Relaxed structures: Pm-3m Fe4N(100) on Pm-3m SrTiO3(100)

1 cell of Fe4N(100) on 1 of SrTiO3(100), with [001] along [010]; the film is strained by +3.0% and +3.0% in the plane and −3.3% along its normal. The learned potential PET-MAD placed the film on the substrate, for up to three pairs of terminations. DFT then relaxed up to 6 Å on each side of the interface, with the rest of the substrate held and the rest of the film rigid, and the same atoms of each slab alone.

The interface (16 Fe, 4 N, 15 O, 5 Sr and 5 Ti atoms), relaxed in r2SCAN+rVV10:
45
Lattice="3.902 0 0 0 3.902 0 0 0 46.08" pbc="T T F"
O 1.948 1.948 6.9
Sr 0.004 0.002 7.109
O 3.901 1.949 8.847
Ti 1.952 1.952 8.801
O 1.95 3.9 8.846
O 1.95 1.949 10.812
Sr 0.002 0.001 10.854
O 1.951 0 12.747
O 0 1.951 12.747
Ti 1.951 1.951 12.747
Sr 0 0 14.698
O 1.951 1.951 14.698
O 1.951 0 16.649
O 0 1.951 16.649
Ti 1.951 1.951 16.649
Sr 0 0 18.6
O 1.951 1.951 18.6
O 0.001 1.952 20.548
Ti 1.95 1.951 20.548
O 1.952 0.001 20.558
Sr 3.901 0 22.496
O 1.952 1.952 22.496
O 0 1.952 24.396
Ti 1.951 1.952 24.435
O 1.951 0.001 24.49
Fe 0 1.952 26.267
Fe 1.951 0.001 26.491
Fe 1.95 1.952 28.147
N 3.901 1.952 28.1
Fe 3.901 0.001 28.225
Fe 1.95 0 29.947
Fe 3.901 1.951 29.932
Fe 3.901 0 31.757
Fe 1.95 1.951 31.757
N 3.901 1.951 31.757
Fe 1.95 0 33.59
Fe 3.901 1.951 33.59
Fe 3.901 0 35.423
Fe 1.95 1.951 35.423
N 3.901 1.951 35.423
Fe 1.95 0 37.256
Fe 3.901 1.951 37.256
Fe 3.901 0 39.088
Fe 1.95 1.951 39.088
N 3.901 1.951 39.088

The strained slab of Pm-3m Fe4N(100) alone (16 Fe and 4 N atoms), relaxed in r2SCAN+rVV10:
20
Lattice="3.902 0 0 0 3.902 0 0 0 25.92" pbc="T T F"
Fe 0.056 2.012 6.462
Fe 1.956 0.006 6.894
N 0.002 1.954 8.364
Fe 0.008 0.007 8.471
Fe 1.956 1.96 8.471
Fe 0.003 1.955 10.215
Fe 1.951 0.001 10.257
Fe 0 0.001 12.044
N 0 1.952 12.044
Fe 1.951 1.952 12.044
Fe 1.951 0.001 13.876
Fe 0 1.952 13.876
Fe 0 0.001 15.709
N 0 1.952 15.709
Fe 1.951 1.952 15.709
Fe 1.951 0.001 17.542
Fe 0 1.952 17.542
Fe 0 0.001 19.375
N 0 1.952 19.375
Fe 1.951 1.952 19.375

The interface (16 Fe, 4 N, 15 O, 5 Sr and 5 Ti atoms), relaxed in r2SCAN+rVV10:
45
Lattice="3.902 0 0 0 3.902 0 0 0 46.08" pbc="T T F"
O 1.948 1.948 6.88
Sr 0.004 0.002 7.089
O 3.901 1.949 8.826
Ti 1.952 1.952 8.781
O 1.95 3.9 8.825
Sr 0.002 0.001 10.834
O 1.95 1.949 10.792
O 1.951 0 12.727
O 0 1.951 12.727
Ti 1.951 1.951 12.727
Sr 0 0 14.678
O 1.951 1.951 14.678
O 1.951 0 16.629
O 0 1.951 16.629
Ti 1.951 1.951 16.629
Sr 0 0 18.58
O 1.951 1.951 18.58
O 0 1.95 20.52
Ti 1.95 1.951 20.508
O 1.951 3.901 20.52
O 1.951 1.95 22.462
Sr 3.901 3.901 22.509
Ti 1.95 1.95 24.351
O 3.901 1.95 24.374
O 1.95 3.901 24.374
N 3.9 3.899 26.428
Fe 3.9 1.948 26.513
Fe 1.949 3.9 26.513
Fe 1.951 1.949 28.314
Fe 0 3.9 28.285
Fe 0.002 1.95 30.117
N 0.002 3.901 30.115
Fe 1.953 3.901 30.117
Fe 1.954 1.95 31.935
Fe 0.003 3.901 31.935
Fe 0.003 1.95 33.767
N 0.003 3.901 33.767
Fe 1.954 3.901 33.767
Fe 1.954 1.95 35.6
Fe 0.003 3.901 35.6
Fe 0.003 1.95 37.433
N 0.003 3.901 37.433
Fe 1.954 3.901 37.433
Fe 1.954 1.95 39.266
Fe 0.003 3.901 39.266

The strained slab of Pm-3m Fe4N(100) alone (16 Fe and 4 N atoms), relaxed in r2SCAN+rVV10:
20
Lattice="3.902 0 0 0 3.902 0 0 0 25.92" pbc="T T F"
N 0.002 0.009 6.442
Fe 1.953 0.016 6.822
Fe 0.006 1.961 6.771
Fe 0.001 0.001 8.374
Fe 1.951 1.953 8.489
N 0.001 0.001 10.216
Fe 1.952 0.002 10.211
Fe 0.001 1.952 10.216
Fe 0.002 0.001 12.044
Fe 1.953 1.952 12.044
N 0.002 0.001 13.876
Fe 1.953 0.001 13.876
Fe 0.002 1.952 13.876
Fe 0.002 0.001 15.709
Fe 1.953 1.952 15.709
N 0.002 0.001 17.542
Fe 1.953 0.001 17.542
Fe 0.002 1.952 17.542
Fe 0.002 0.001 19.375
Fe 1.953 1.952 19.375
